Relaxed structures from a DFT study of HCl adsorbed on Rh(111) precovered with 7.9 CO per nm²

They can include metastable forms and reference structures, such as a clean host or a free molecule. Learned potentials proposed many of the starting structures, and made any amorphous part.

A slab (C8ClHO8Rh64), relaxed in rev-vdW-DF2 with the first 32 atoms held:
82
Lattice="10.7803 0 0 -5.3901 9.336 0 0 0 22.5" pbc="T T F"
Rh 0 1.556 6
Rh 2.695 1.556 6
Rh 5.39 1.556 6
Rh 8.085 1.556 6
Rh -1.347 3.89 6
Rh 1.347 3.89 6
Rh 4.043 3.89 6
Rh 6.738 3.89 6
Rh -2.695 6.224 6
Rh 0 6.224 6
Rh 2.695 6.224 6
Rh 5.39 6.224 6
Rh -4.043 8.558 6
Rh -1.348 8.558 6
Rh 1.348 8.558 6
Rh 4.043 8.558 6
Rh 1.347 0.778 8.2
Rh 4.043 0.778 8.2
Rh 6.738 0.778 8.2
Rh 9.433 0.778 8.2
Rh 0 3.112 8.2
Rh 2.695 3.112 8.2
Rh 5.39 3.112 8.2
Rh 8.085 3.112 8.2
Rh -1.347 5.446 8.2
Rh 1.347 5.446 8.2
Rh 4.043 5.446 8.2
Rh 6.738 5.446 8.2
Rh -2.695 7.78 8.2
Rh 0 7.78 8.2
Rh 2.695 7.78 8.2
Rh 5.39 7.78 8.2
Rh 2.694 0.005 10.367
Rh 5.38 0.006 10.376
Rh 8.081 0.004 10.363
Rh 10.772 0.005 10.375
Rh 1.352 2.327 10.36
Rh 4.034 2.335 10.361
Rh 6.748 2.33 10.359
Rh 9.426 2.329 10.361
Rh -0.006 4.681 10.391
Rh 2.681 4.671 10.374
Rh 5.389 4.674 10.364
Rh 8.077 4.679 10.369
Rh -1.334 7.001 10.385
Rh 1.336 6.998 10.392
Rh 4.048 6.996 10.36
Rh 6.727 7.008 10.36
Rh 2.685 1.572 12.503
Rh 8.071 1.553 12.499
Rh 5.39 6.237 12.498
Rh 5.391 1.565 12.623
Rh 1.361 3.88 12.606
Rh -2.715 6.217 12.579
Rh -0.02 6.222 12.614
Rh 4.034 8.551 12.649
Rh -0.004 1.566 12.677
Rh -1.347 3.87 12.666
Rh 4.051 3.881 12.682
Rh 6.723 3.881 12.686
Rh 2.707 6.233 12.658
Rh -4.043 8.554 12.698
Rh -1.369 8.569 12.682
Rh 1.353 8.568 12.66
C 8.031 4.689 14.017
C 5.455 0.09 14.08
C 2.719 4.629 14.072
C 2.713 7.777 14.115
C 5.353 9.31 14.103
C -0.284 2.94 14.157
C 5.396 3.277 14.151
C -2.703 8.219 14.185
Cl -0.026 6.248 15.117
O 2.651 4.605 15.248
O -2.676 4.841 15.206
O 5.46 0.132 15.256
O -0.199 3.002 15.325
O 5.393 3.199 15.321
O 2.706 7.774 15.29
O 5.322 9.313 15.279
H -1.189 5.64 15.392
O -2.696 8.105 15.351

A slab (C8ClHO8Rh64), relaxed in rev-vdW-DF2 with the first 32 atoms held:
82
Lattice="10.7803 0 0 -5.3901 9.336 0 0 0 22.5" pbc="T T F"
Rh 0 1.556 6
Rh 2.695 1.556 6
Rh 5.39 1.556 6
Rh 8.085 1.556 6
Rh -1.347 3.89 6
Rh 1.347 3.89 6
Rh 4.043 3.89 6
Rh 6.738 3.89 6
Rh -2.695 6.224 6
Rh 0 6.224 6
Rh 2.695 6.224 6
Rh 5.39 6.224 6
Rh -4.043 8.558 6
Rh -1.348 8.558 6
Rh 1.348 8.558 6
Rh 4.043 8.558 6
Rh 1.347 0.778 8.2
Rh 4.043 0.778 8.2
Rh 6.738 0.778 8.2
Rh 9.433 0.778 8.2
Rh 0 3.112 8.2
Rh 2.695 3.112 8.2
Rh 5.39 3.112 8.2
Rh 8.085 3.112 8.2
Rh -1.347 5.446 8.2
Rh 1.347 5.446 8.2
Rh 4.043 5.446 8.2
Rh 6.738 5.446 8.2
Rh -2.695 7.78 8.2
Rh 0 7.78 8.2
Rh 2.695 7.78 8.2
Rh 5.39 7.78 8.2
Rh -1.351 7.004 10.35
Rh 6.729 7.008 10.348
Rh 2.701 0.007 10.387
Rh 5.385 0.001 10.383
Rh 10.774 0.007 10.383
Rh -1.348 2.335 10.36
Rh 1.344 2.334 10.373
Rh 4.032 2.334 10.363
Rh 6.733 2.344 10.386
Rh 0.007 4.663 10.362
Rh 2.696 4.666 10.364
Rh 5.388 4.655 10.387
Rh 8.087 4.661 10.374
Rh 1.345 7.001 10.351
Rh 4.038 7.002 10.361
Rh 2.696 9.334 10.375
Rh -2.727 6.241 12.498
Rh 5.421 6.239 12.517
Rh 2.679 1.56 12.645
Rh 5.383 1.56 12.638
Rh 8.068 1.554 12.621
Rh -1.356 3.898 12.645
Rh 1.329 3.926 12.587
Rh 6.755 3.959 12.612
Rh 2.714 6.228 12.586
Rh -0.005 6.253 12.567
Rh -4.04 8.562 12.591
Rh 1.349 8.556 12.581
Rh -0.002 1.545 12.679
Rh 4.033 3.891 12.69
Rh -1.354 8.504 12.69
Rh 4.047 8.511 12.683
C 6.708 0.772 14.047
C 9.394 2.264 14.025
C 0.072 4.783 13.983
C 1.33 0.818 14.08
C 4.059 2.288 14.088
C 3.441 5.156 14.138
C -1.363 8.18 14.513
C 4.045 8.34 14.524
Cl 6.858 4.186 15.118
O 6.719 0.662 15.222
O 9.288 2.357 15.217
O 0.104 4.842 15.166
O 1.353 0.681 15.251
O 4.046 2.248 15.266
O 3.43 5.248 15.307
H 7.905 3.393 15.404
O -1.371 7.992 15.647
O 4.055 8.256 15.67

A slab (C8ClHO8Rh64), relaxed in rev-vdW-DF2 with the first 32 atoms held:
82
Lattice="10.7803 0 0 -5.3901 9.336 0 0 0 22.5" pbc="T T F"
Rh 0 1.556 6
Rh 2.695 1.556 6
Rh 5.39 1.556 6
Rh 8.085 1.556 6
Rh -1.347 3.89 6
Rh 1.347 3.89 6
Rh 4.043 3.89 6
Rh 6.738 3.89 6
Rh -2.695 6.224 6
Rh 0 6.224 6
Rh 2.695 6.224 6
Rh 5.39 6.224 6
Rh -4.043 8.558 6
Rh -1.348 8.558 6
Rh 1.348 8.558 6
Rh 4.043 8.558 6
Rh 1.347 0.778 8.2
Rh 4.043 0.778 8.2
Rh 6.738 0.778 8.2
Rh 9.433 0.778 8.2
Rh 0 3.112 8.2
Rh 2.695 3.112 8.2
Rh 5.39 3.112 8.2
Rh 8.085 3.112 8.2
Rh -1.347 5.446 8.2
Rh 1.347 5.446 8.2
Rh 4.043 5.446 8.2
Rh 6.738 5.446 8.2
Rh -2.695 7.78 8.2
Rh 0 7.78 8.2
Rh 2.695 7.78 8.2
Rh 5.39 7.78 8.2
Rh 2.693 0.004 10.367
Rh 5.38 0.005 10.376
Rh 8.08 0.004 10.363
Rh 10.771 0.005 10.376
Rh 1.352 2.326 10.36
Rh 4.033 2.334 10.362
Rh 6.748 2.33 10.359
Rh 9.425 2.329 10.362
Rh -0.006 4.68 10.391
Rh 2.681 4.671 10.374
Rh 5.389 4.674 10.363
Rh 8.077 4.678 10.369
Rh -1.334 7.001 10.384
Rh 1.336 6.997 10.392
Rh 4.047 6.995 10.36
Rh 6.726 7.007 10.359
Rh 2.683 1.572 12.503
Rh 8.07 1.552 12.499
Rh 5.389 6.236 12.498
Rh 5.391 1.564 12.624
Rh 1.361 3.88 12.604
Rh -2.716 6.217 12.579
Rh -0.021 6.219 12.614
Rh 4.033 8.549 12.65
Rh -0.005 1.566 12.68
Rh -1.349 3.87 12.669
Rh 4.051 3.88 12.681
Rh 6.721 3.88 12.685
Rh 2.707 6.231 12.66
Rh -4.043 8.554 12.697
Rh -1.369 8.568 12.681
Rh 1.353 8.566 12.659
C 8.023 4.691 14.018
C 5.451 0.086 14.08
C 5.393 3.266 14.149
C 2.717 4.628 14.07
C 2.711 7.776 14.115
C 5.356 9.303 14.103
C -0.317 2.921 14.164
C -2.702 8.207 14.182
Cl -0.026 6.238 15.117
O 2.645 4.598 15.246
O -2.685 4.843 15.207
O 5.456 0.125 15.256
O -0.234 2.984 15.332
O 5.391 3.189 15.319
O 2.703 7.773 15.29
O -2.695 8.091 15.347
O 5.327 9.304 15.28
H -1.19 5.633 15.392

A slab (C8ClHO8Rh64), relaxed in rev-vdW-DF2 with the first 32 atoms held:
82
Lattice="10.7803 0 0 -5.3901 9.336 0 0 0 22.5" pbc="T T F"
Rh 0 1.556 6
Rh 2.695 1.556 6
Rh 5.39 1.556 6
Rh 8.085 1.556 6
Rh -1.347 3.89 6
Rh 1.347 3.89 6
Rh 4.043 3.89 6
Rh 6.738 3.89 6
Rh -2.695 6.224 6
Rh 0 6.224 6
Rh 2.695 6.224 6
Rh 5.39 6.224 6
Rh -4.043 8.558 6
Rh -1.348 8.558 6
Rh 1.348 8.558 6
Rh 4.043 8.558 6
Rh 1.347 0.778 8.2
Rh 4.043 0.778 8.2
Rh 6.738 0.778 8.2
Rh 9.433 0.778 8.2
Rh 0 3.112 8.2
Rh 2.695 3.112 8.2
Rh 5.39 3.112 8.2
Rh 8.085 3.112 8.2
Rh -1.347 5.446 8.2
Rh 1.347 5.446 8.2
Rh 4.043 5.446 8.2
Rh 6.738 5.446 8.2
Rh -2.695 7.78 8.2
Rh 0 7.78 8.2
Rh 2.695 7.78 8.2
Rh 5.39 7.78 8.2
Rh 2.689 0.009 10.356
Rh 5.387 0.004 10.364
Rh 8.087 0.016 10.379
Rh 10.767 -0.001 10.362
Rh 1.358 2.326 10.352
Rh 4.034 2.334 10.356
Rh 6.732 2.334 10.373
Rh 9.43 2.332 10.371
Rh -0.003 4.67 10.377
Rh 2.694 4.682 10.356
Rh 5.386 4.666 10.376
Rh 8.068 4.676 10.35
Rh -4.044 7.013 10.376
Rh -1.347 7.009 10.383
Rh 1.335 6.997 10.387
Rh 4.057 6.997 10.38
Rh 2.687 1.563 12.486
Rh 6.757 3.898 12.545
Rh -2.686 6.197 12.529
Rh -1.354 3.897 12.57
Rh 1.345 3.882 12.634
Rh -0.024 6.233 12.622
Rh 2.688 6.239 12.578
Rh 1.355 8.552 12.57
Rh 4.031 8.557 12.579
Rh 0.012 1.575 12.674
Rh 5.375 1.57 12.677
Rh 8.073 1.566 12.686
Rh 4.042 3.881 12.681
Rh 5.407 6.221 12.669
Rh -4.035 8.569 12.702
Rh -1.365 8.566 12.686
C 0.01 3.11 14.019
C 2.664 4.657 14.035
C 0.036 9.318 14.04
C 10.751 0.045 14.058
C 5.067 2.938 14.155
C -2.699 8.341 14.197
C 8.038 1.682 14.531
C 5.531 6.183 14.514
Cl -0.193 6.233 15.114
O -0.089 3.259 15.209
O 2.656 4.801 15.209
O 0.174 9.251 15.213
O 5.208 9.302 15.227
O 5.199 3.015 15.319
H -0.106 4.917 15.378
O -2.703 8.26 15.365
O 8.021 1.752 15.677
O 5.611 6.157 15.66

A slab (C8ClHO8Rh64), relaxed in rev-vdW-DF2 with the first 32 atoms held:
82
Lattice="10.7803 0 0 -5.3901 9.336 0 0 0 22.5" pbc="T T F"
Rh 0 1.556 6
Rh 2.695 1.556 6
Rh 5.39 1.556 6
Rh 8.085 1.556 6
Rh -1.347 3.89 6
Rh 1.347 3.89 6
Rh 4.043 3.89 6
Rh 6.738 3.89 6
Rh -2.695 6.224 6
Rh 0 6.224 6
Rh 2.695 6.224 6
Rh 5.39 6.224 6
Rh -4.043 8.558 6
Rh -1.348 8.558 6
Rh 1.348 8.558 6
Rh 4.043 8.558 6
Rh 1.347 0.778 8.2
Rh 4.043 0.778 8.2
Rh 6.738 0.778 8.2
Rh 9.433 0.778 8.2
Rh 0 3.112 8.2
Rh 2.695 3.112 8.2
Rh 5.39 3.112 8.2
Rh 8.085 3.112 8.2
Rh -1.347 5.446 8.2
Rh 1.347 5.446 8.2
Rh 4.043 5.446 8.2
Rh 6.738 5.446 8.2
Rh -2.695 7.78 8.2
Rh 0 7.78 8.2
Rh 2.695 7.78 8.2
Rh 5.39 7.78 8.2
Rh -0.001 0.007 10.362
Rh 5.39 0.005 10.357
Rh 8.082 0.009 10.35
Rh -1.353 2.344 10.377
Rh 1.343 2.335 10.361
Rh 4.037 2.338 10.365
Rh 6.732 2.348 10.386
Rh -2.685 4.672 10.398
Rh -0.008 4.664 10.359
Rh 2.694 4.676 10.362
Rh 5.407 4.655 10.37
Rh -4.04 7.004 10.367
Rh -1.358 7.006 10.36
Rh 1.337 6.995 10.387
Rh 4.038 7.007 10.364
Rh -2.692 9.332 10.363
Rh 1.36 3.915 12.538
Rh 4.003 8.544 12.493
Rh 8.097 1.548 12.607
Rh 2.673 1.553 12.647
Rh 4.021 3.901 12.579
Rh -0.015 6.231 12.645
Rh 2.716 6.245 12.602
Rh 5.36 6.237 12.571
Rh -1.335 8.552 12.561
Rh 1.369 8.583 12.586
Rh -0.003 1.532 12.679
Rh 5.381 1.554 12.687
Rh -1.337 3.873 12.714
Rh 6.743 3.919 12.655
Rh -2.724 6.256 12.692
Rh -4.069 8.587 12.659
C 3.973 2.37 14.042
C 0.124 4.64 13.977
C -1.29 7.137 14.031
C 6.514 7.087 14.045
C 6.373 0.507 14.127
C 1.346 0.789 14.125
C 9.388 2.114 14.094
C 6.774 3.946 14.511
Cl 2.836 6.272 15.091
O 3.959 2.522 15.213
O 0.309 4.644 15.168
O 6.435 7.003 15.22
O -1.288 7.22 15.21
O 6.458 0.461 15.296
O 1.365 0.788 15.3
O 9.321 2.122 15.27
H 1.723 5.56 15.366
O 6.788 3.947 15.658
